Relaxed structures: β-Al1.5Ga0.5O3/β-Al1.25Ga0.75O3 on β-Al0.5Ga1.5O3(001)

Each layer is strained to the substrate's lattice, and an alloy is one ordered cell. In a superlattice, the layers' middles were held while the interfaces relaxed.

A superlattice of the two layers (Al28Ga12O60), relaxed in r2SCAN:
100
Lattice="12.142 0 0 0 3.007 0 5.079 0 27.2836" pbc="T T T"
O 1.727 0 0.588
O 7.884 1.504 0.631
Ga 4.718 1.504 1.147
Al 10.792 0 1.157
O 5.746 0 1.442
O 11.714 1.504 1.432
Al 7.604 0 1.735
Al 1.45 1.504 1.701
O 9.431 0 2.359
O 3.293 1.504 2.366
O 1.319 0 3.071
O 7.44 1.504 3.099
Al 3.14 0 3.726
Al 9.245 1.504 3.764
O 4.994 0 4.032
O 11.078 1.504 4.047
Ga 12.084 0 4.343
Ga 6.022 1.504 4.33
O 2.842 1.504 4.839
O 8.969 0 4.887
O 12.488 0 6.118
O 6.464 1.504 6.102
Al 9.365 0 6.613
Ga 3.293 1.504 6.614
O 4.321 0 6.91
O 10.297 1.504 6.887
Al 6.181 0 7.206
Al 12.175 1.504 7.208
O 8.013 0 7.829
O 1.883 1.504 7.855
O 12.045 0 8.556
O 6.02 1.504 8.57
Al 1.733 0 9.205
Al 7.827 1.504 9.234
O 3.58 0 9.509
O 9.662 1.504 9.513
Ga 10.668 0 9.825
Ga 4.605 1.504 9.804
O 13.563 1.504 10.316
O 7.547 0 10.354
O 11.054 0 11.609
O 5.049 1.504 11.576
Al 7.952 0 12.071
Ga 14.006 1.504 12.092
O 8.873 1.504 12.35
O 2.898 0 12.385
Al 4.765 0 12.682
Al 10.737 1.504 12.703
O 6.616 0 13.298
O 12.586 1.504 13.333
O 4.619 1.504 14.038
O 10.58 0 14.072
Al 12.44 0 14.681
Al 6.459 1.504 14.688
O 14.301 0 14.972
O 8.326 1.504 14.99
Al 9.232 0 15.28
Ga 3.189 1.504 15.26
O 6.179 0 15.806
O 12.15 1.504 15.784
O 9.609 0 16.998
O 3.647 1.504 17.028
Al 6.549 0 17.53
Ga 12.608 1.504 17.552
O 13.639 0 17.839
O 7.462 1.504 17.812
Al 15.504 0 18.135
Al 9.33 1.504 18.111
O 5.207 0 18.749
O 11.169 1.504 18.76
O 9.173 0 19.501
O 15.353 1.504 19.489
Al 11.018 0 20.115
Al 5.05 1.504 20.139
O 12.883 0 20.41
O 6.918 1.504 20.438
Al 7.83 0 20.716
Ga 13.915 1.504 20.701
O 10.736 1.504 21.221
O 4.769 0 21.252
O 8.203 0 22.437
O 14.379 1.504 22.468
Al 5.143 0 22.973
Ga 11.2 1.504 22.988
O 12.233 0 23.279
O 6.055 1.504 23.251
Al 14.099 0 23.578
Al 7.923 1.504 23.551
O 15.943 0 24.194
O 9.763 1.504 24.201
O 7.766 0 24.94
O 13.947 1.504 24.935
Al 9.612 0 25.557
Al 15.786 1.504 25.592
O 11.477 0 25.852
O 5.511 1.504 25.881
Ga 12.507 1.504 26.145
Al 6.423 0 26.154
O 15.508 0 26.71
O 9.331 1.504 26.663
